Relaxed point defects in TaVC (P3m1)

Each is one defect in a periodic cell, named by the atoms that it adds and removes. Nearby atoms may have rearranged, and its site needn't be the most stable one. Unless it was free, the lattice is the bulk crystal's, which may come from another functional.

O in place of one C atom (C15OTa16V16), relaxed in r2SCAN:
48
Lattice="7.5262 2.6071 -4.7235 -1.5052 7.8214 -4.7235 -1.5052 7.8214 4.7235" pbc="T T T"
V 4.513 9.558 -7.099
C 3.009 8.69 -6.02
C 6.021 8.696 -6.022
C 4.519 11.295 -6.021
Ta 3.014 5.213 -4.721
Ta 6.024 5.212 -4.712
Ta -1.506 7.82 -4.717
Ta 1.507 7.82 -4.717
Ta 4.519 7.819 -4.721
Ta 0.001 10.429 -4.717
Ta 3.008 10.429 -4.716
Ta 5.996 10.416 -4.696
Ta 4.514 13.037 -4.719
V 1.507 4.338 -2.383
V 4.516 4.341 -2.378
V 0.002 6.923 -2.397
V 3.012 6.951 -2.376
V 6.025 6.954 -2.378
V -1.527 9.572 -2.394
V 1.531 9.573 -2.397
V 4.523 9.561 -2.383
V -0.001 12.17 -2.376
V 3.009 12.169 -2.377
V 1.499 14.777 -2.388
V 4.513 14.774 -2.377
C 0 3.475 -1.297
C 3.009 3.473 -1.299
C 1.505 6.088 -1.3
C 4.516 6.083 -1.298
O -0.001 8.691 -1.285
C 3.006 8.688 -1.3
C 6.023 8.693 -1.299
C -1.501 11.296 -1.298
C 1.501 11.295 -1.299
C 4.517 11.299 -1.297
C 0 13.906 -1.296
C 3.011 13.904 -1.3
Ta 0.001 5.214 0.001
Ta 3.008 5.215 0.002
Ta 1.525 7.81 0.025
Ta 4.513 7.824 0.002
Ta 3.011 10.428 0.001
Ta -0.001 10.456 0.027
Ta -1.507 13.038 0.008
V 0 6.958 2.341
V -1.503 9.558 2.343
V 1.5 9.557 2.341
C 0 8.69 3.43

One interstitial H atom (C12HTa12V12), relaxed in r2SCAN with the lattice free:
37
Lattice="6.0285 0 -9.4659 -3.0142 -5.2208 -9.4659 0 0 -14.1989" pbc="T T T"
Ta 0 -5.22 -28.368
V 3.014 -3.482 -26.024
C 1.51 -4.352 -24.941
Ta 1.509 -2.614 -23.635
V 0.001 -3.479 -21.288
V 3.017 -3.471 -21.307
V 4.508 -0.877 -21.267
C -1.501 -4.35 -20.189
C 1.504 -4.35 -20.229
C 3.008 -1.744 -20.201
Ta -1.502 -2.61 -18.902
Ta 1.511 -2.612 -18.91
V 0.001 -3.483 -16.555
V 1.518 -0.877 -16.574
V 4.526 -0.873 -16.558
V 3.019 -3.464 -16.534
C -1.505 -4.351 -15.475
C 1.506 -4.348 -15.456
C 0.003 -1.746 -15.496
C 3.018 -1.732 -15.468
Ta -1.504 -2.609 -14.177
Ta 1.508 -2.607 -14.171
Ta 3.015 -0.001 -14.177
H 0.002 -0.001 -12.41
V 0.004 -3.481 -11.822
V 1.523 -0.881 -11.801
V 4.514 -0.875 -11.841
C -1.501 -4.348 -10.763
C 0.001 -1.745 -10.723
C 3.023 -1.747 -10.735
Ta -1.508 -2.614 -9.438
Ta 0.002 -0.001 -9.415
Ta 3.02 -0.002 -9.438
V 1.51 -0.868 -7.092
C 0.002 -1.741 -6.009
Ta 0.002 -0.001 -4.708
Ta 0.002 -0.001 -0.045
